Relaxed structures: F-43m GaN(111)A on P63/mmc WSe2(0001)

4 cells of GaN(111)A on 4 of WSe2(0001), with [01-1] along [11-20]; the film is strained by +3.8% and +3.8% in the plane and −1.4% along its normal. The learned potential PET-MAD placed the film on the substrate, for up to three pairs of terminations. DFT then relaxed up to 6 Å on each side of the interface, with the rest of the substrate held and the rest of the film rigid, and the same atoms of each slab alone.

The interface (36 Ga, 36 N, 32 Se and 16 W atoms), relaxed in r2SCAN+rVV10:
120
Lattice="6.5986 0 0 -3.2993 5.7146 0 0 0 60.48" pbc="T T F"
Se 1.656 0.946 6.851
Se 4.955 0.946 6.851
Se 0.006 3.803 6.851
Se 3.306 3.803 6.851
W 0.004 1.898 8.515
W 3.303 1.898 8.515
W -1.646 4.755 8.515
W 1.653 4.755 8.515
Se 1.653 0.945 10.175
Se 4.953 0.945 10.175
Se 0.004 3.803 10.175
Se 3.303 3.803 10.175
Se 0 1.905 13.491
Se 3.299 1.905 13.491
Se -1.65 4.762 13.491
Se 1.65 4.762 13.491
W 1.65 0.952 15.158
W 4.949 0.952 15.158
W 0 3.81 15.158
W 3.299 3.81 15.158
Se 0 1.905 16.824
Se 3.299 1.905 16.824
Se -1.65 4.762 16.824
Se 1.65 4.762 16.824
Se 1.65 0.952 20.033
Se 4.949 0.952 20.033
Se 0 3.81 20.033
Se 3.299 3.81 20.033
W 0 1.905 21.699
W 3.299 1.905 21.699
W -1.65 4.762 21.699
W 1.65 4.762 21.699
Se 1.65 0.952 23.366
Se 4.949 0.952 23.366
Se 0 3.81 23.366
Se 3.299 3.81 23.366
Se 6.541 0.05 26.498
Se 3.21 0.009 26.74
Se -1.688 2.955 26.74
Se 1.543 2.936 26.809
W -0.162 1.721 28.371
W 3.298 1.923 28.357
W -1.904 4.925 28.397
W 1.742 5.02 28.371
Se 1.537 2.939 29.763
Se 3.201 0.049 30.053
Se 4.872 2.943 30.053
Se 6.489 0.08 30.313
N 1.643 2.879 31.564
Ga 1.711 1.062 32.673
Ga 3.251 3.73 32.672
Ga 0.169 3.731 32.75
Ga 5.029 0.925 32.985
N -1.582 4.742 33.166
N 0.036 1.864 33.443
N 3.401 1.865 33.394
N 1.72 4.78 33.443
Ga -1.584 4.744 35.232
Ga 0.063 1.881 35.381
Ga 3.368 1.885 35.356
Ga 1.718 4.748 35.381
N 1.718 2.837 35.927
N -1.587 2.855 35.92
N -3.216 5.685 35.926
N 0.051 5.69 35.919
Ga -1.583 2.838 37.884
Ga 1.716 2.838 37.884
Ga -3.233 5.695 37.884
Ga 0.067 5.695 37.884
N 1.717 0.933 38.491
N 5.016 0.933 38.491
N 0.067 3.791 38.491
N 3.366 3.791 38.491
Ga 1.716 0.933 40.443
Ga 5.016 0.933 40.443
Ga 0.067 3.79 40.443
Ga 3.366 3.79 40.443
N 0.067 1.886 41.05
N 3.366 1.886 41.05
N -1.583 4.743 41.05
N 1.717 4.743 41.05
Ga 0.067 1.886 43.002
Ga 3.366 1.886 43.002
Ga -1.583 4.743 43.002
Ga 1.716 4.743 43.002
N -1.583 2.838 43.609
N 1.717 2.838 43.609
N -3.232 5.696 43.609
N 0.067 5.696 43.609
Ga -1.583 2.838 45.56
Ga 1.716 2.838 45.56
Ga -3.233 5.695 45.56
Ga 0.067 5.695 45.56
N 1.717 0.933 46.168
N 5.016 0.933 46.168
N 0.067 3.791 46.168
N 3.366 3.791 46.168
Ga 1.716 0.933 48.119
Ga 5.016 0.933 48.119
Ga 0.067 3.79 48.119
Ga 3.366 3.79 48.119
N 0.067 1.886 48.726
N 3.366 1.886 48.726
N -1.583 4.743 48.726
N 1.717 4.743 48.726
Ga -1.581 4.745 50.643
Ga 0.089 1.898 50.683
Ga 3.347 1.899 50.683
Ga 1.717 4.722 50.684
N -1.58 2.813 51.28
N 1.717 2.84 51.256
N -3.254 5.709 51.282
N 0.09 5.711 51.279
Ga -1.58 3.146 53.204
Ga -2.965 5.546 53.205
Ga -0.196 5.546 53.204
Ga 1.72 2.842 53.275
N 1.719 0.963 53.756
N 0.093 3.78 53.751
N 3.347 3.781 53.755

The strained slab of F-43m GaN(111)A alone (36 Ga and 36 N atoms), relaxed in r2SCAN+rVV10:
72
Lattice="6.5986 0 0 -3.2993 5.7146 0 0 0 35.84" pbc="T T F"
N -1.638 2.878 6.827
Ga 4.96 1.21 7.879
Ga -0.193 3.712 7.879
Ga 3.515 3.712 7.879
N 1.661 4.784 8.304
Ga 1.661 0.973 8.455
N 0.063 1.896 8.71
N 3.259 1.896 8.71
N -1.638 4.842 8.71
Ga 1.66 4.783 10.396
Ga 0.009 1.927 10.635
Ga 3.312 1.927 10.635
Ga -1.639 4.781 10.635
N 3.334 0.007 11.178
N 6.584 0.007 11.178
N -1.639 2.878 11.192
N 1.66 2.907 11.178
Ga 0.009 0.021 13.131
Ga 3.309 0.021 13.131
Ga -1.64 2.879 13.131
Ga 1.659 2.879 13.131
N 1.659 0.974 13.738
N 4.958 0.974 13.738
N 0.01 3.831 13.738
N 3.309 3.831 13.738
Ga 1.659 0.974 15.69
Ga 4.958 0.974 15.69
Ga 0.009 3.831 15.69
Ga 3.309 3.831 15.69
N 0.009 1.927 16.297
N 3.309 1.927 16.297
N -1.64 4.784 16.297
N 1.659 4.784 16.297
Ga 0.009 1.926 18.248
Ga 3.309 1.926 18.248
Ga -1.64 4.784 18.248
Ga 1.659 4.784 18.248
N 0.01 0.022 18.855
N 3.309 0.022 18.855
N -1.64 2.879 18.855
N 1.659 2.879 18.855
Ga 0.009 0.021 20.807
Ga 3.309 0.021 20.807
Ga -1.64 2.879 20.807
Ga 1.659 2.879 20.807
N 1.659 0.974 21.414
N 4.958 0.974 21.414
N 0.01 3.831 21.414
N 3.309 3.831 21.414
Ga 1.659 0.974 23.366
Ga 4.958 0.974 23.366
Ga 0.009 3.831 23.366
Ga 3.309 3.831 23.366
N 0.009 1.927 23.973
N 3.309 1.927 23.973
N -1.64 4.784 23.973
N 1.659 4.784 23.973
Ga 0.031 1.939 25.93
Ga 3.289 1.94 25.93
Ga -1.639 4.786 25.89
Ga 1.66 4.763 25.931
N -0.012 0.035 26.529
N 3.332 0.037 26.526
N -1.638 2.854 26.527
N 1.66 2.881 26.503
Ga 1.663 2.883 28.522
Ga -1.638 3.187 28.451
Ga -3.022 5.587 28.452
Ga -0.253 5.586 28.451
N 1.662 1.003 29.003
N 0.036 3.821 28.998
N 3.289 3.821 29.002

The strained slab of F-43m GaN(111)A alone (36 Ga and 36 N atoms), relaxed in r2SCAN+rVV10:
72
Lattice="6.5986 0 0 -3.2993 5.7146 0 0 0 35.84" pbc="T T F"
Ga 0.088 1.853 6.608
Ga 3.272 1.851 6.608
Ga -1.618 4.811 6.609
N -1.619 2.838 6.845
N 0.07 0.004 6.868
N 3.293 0.003 6.868
N 1.68 2.793 6.868
Ga 1.68 2.856 8.811
Ga -3.284 5.688 8.811
Ga 0.045 5.688 8.81
Ga -1.619 2.839 8.902
N 4.979 0.936 9.436
N 0.028 3.79 9.436
N 3.331 3.79 9.436
N 1.68 0.934 9.474
Ga 1.679 0.934 11.396
Ga 4.978 0.934 11.396
Ga 0.029 3.792 11.396
Ga 3.329 3.792 11.396
N 0.03 1.887 12.004
N 3.329 1.887 12.004
N -1.62 4.744 12.004
N 1.679 4.744 12.004
Ga 0.029 1.887 13.955
Ga 3.329 1.887 13.955
Ga -1.62 4.744 13.955
Ga 1.679 4.744 13.955
N -1.62 2.84 14.562
N 1.679 2.84 14.562
N -3.27 5.697 14.562
N 0.03 5.697 14.562
Ga -1.62 2.839 16.514
Ga 1.679 2.839 16.514
Ga -3.27 5.697 16.514
Ga 0.029 5.697 16.514
N 1.679 0.935 17.121
N 4.979 0.935 17.121
N 0.03 3.792 17.121
N 3.329 3.792 17.121
Ga 1.679 0.934 19.073
Ga 4.978 0.934 19.073
Ga 0.029 3.792 19.073
Ga 3.329 3.792 19.073
N 0.03 1.887 19.68
N 3.329 1.887 19.68
N -1.62 4.744 19.68
N 1.679 4.744 19.68
Ga 0.029 1.887 21.632
Ga 3.329 1.887 21.632
Ga -1.62 4.744 21.632
Ga 1.679 4.744 21.632
N -1.62 2.84 22.239
N 1.679 2.84 22.239
N -3.27 5.697 22.239
N 0.03 5.697 22.239
Ga -1.623 2.844 24.211
Ga 1.685 2.844 24.211
Ga -3.268 5.693 24.211
Ga 0.031 5.698 24.207
N 1.675 0.94 24.766
N 4.986 0.94 24.765
N 0.031 3.786 24.766
N 3.33 3.794 24.765
Ga 1.724 0.912 26.772
Ga 4.939 0.913 26.772
Ga 0.032 3.843 26.773
Ga 3.331 3.794 26.822
N 3.332 1.892 27.172
N -1.623 4.743 27.173
N 1.685 4.744 27.173
N 0.033 1.889 27.321
Ga 0.035 1.902 29.239
